Relaxed structures from a DFT study of the aqueous cleavage of the Ti-N bond of Ti(OOH)(OH)2-NHTi(OH)3 (a cluster model of titanium nitride in peroxide) by OH⁻; 3 further explicit waters, hydrolysis

They can include metastable forms and fragments. Learned potentials proposed many of the starting structures.

The reactants' complex (14 H, 1 N, 11 O and 2 Ti atoms, charge -1, singlet), relaxed in B3LYP-D4 in a continuum of water:
28
pbc="F F F"
O -2.683 1.115 1.107
O -3.012 -0.258 0.761
Ti -1.412 -1.326 0.962
O -0.999 -0.77 2.755
O -2.093 -2.839 0.899
N -0.826 -0.725 -1.021
Ti -0.224 1.216 -1.343
O 0.518 1.274 -2.849
O -1.801 2.211 -1.209
O 1.041 1.609 -0.036
O 2.395 -0.724 -3.005
O 2.622 -0.627 -0.228
O 0.685 -2.034 0.888
O 0.429 1.509 2.632
H -2.538 1.547 0.226
H -0.742 -1.411 3.434
H -1.653 -0.875 -1.61
H -0.114 -1.362 -1.391
H 3.183 -0.398 -3.464
H -2.288 2.63 -1.934
H 0.77 1.626 0.919
H 1.748 0.026 -3.037
H 2.619 -0.748 -1.207
H 2.186 0.252 -0.108
H 1.023 -2.293 1.759
H 1.429 -1.515 0.45
H -0.102 0.672 2.736
H -0.166 2.219 2.915

The products' complex (14 H, 1 N, 11 O and 2 Ti atoms, charge -1, singlet), relaxed in B3LYP-D4 in a continuum of water:
28
pbc="F F F"
O 1.734 2.107 -1.158
O 2.302 1.16 -2.126
Ti 0.391 1.217 -2.173
O -0.081 -0.528 -1.872
O -0.009 1.637 -3.92
N -1.504 -1.823 2.283
Ti 0.003 -0.177 1.737
O -1.474 0.682 1.054
O 0.21 -0.166 3.587
O 0.719 -1.525 0.59
O -2.74 -0.92 -0.933
O 1.287 1.037 1.317
O -0.933 2.158 -1.148
O 3.183 -1.028 -0.627
H -1.082 -2.62 2.765
H 0.23 -0.977 -1.045
H -1.996 -2.192 1.465
H -2.218 -1.447 2.911
H -1.908 -0.856 -1.446
H 0.848 0.473 3.944
H 0.442 -2.449 0.673
H -2.507 -0.419 -0.125
H -1.298 1.285 0.277
H 1.531 1.429 0.44
H 0.278 2.445 -4.373
H -0.68 3.016 -0.775
H 2.917 -0.254 -1.172
H 2.356 -1.264 -0.151
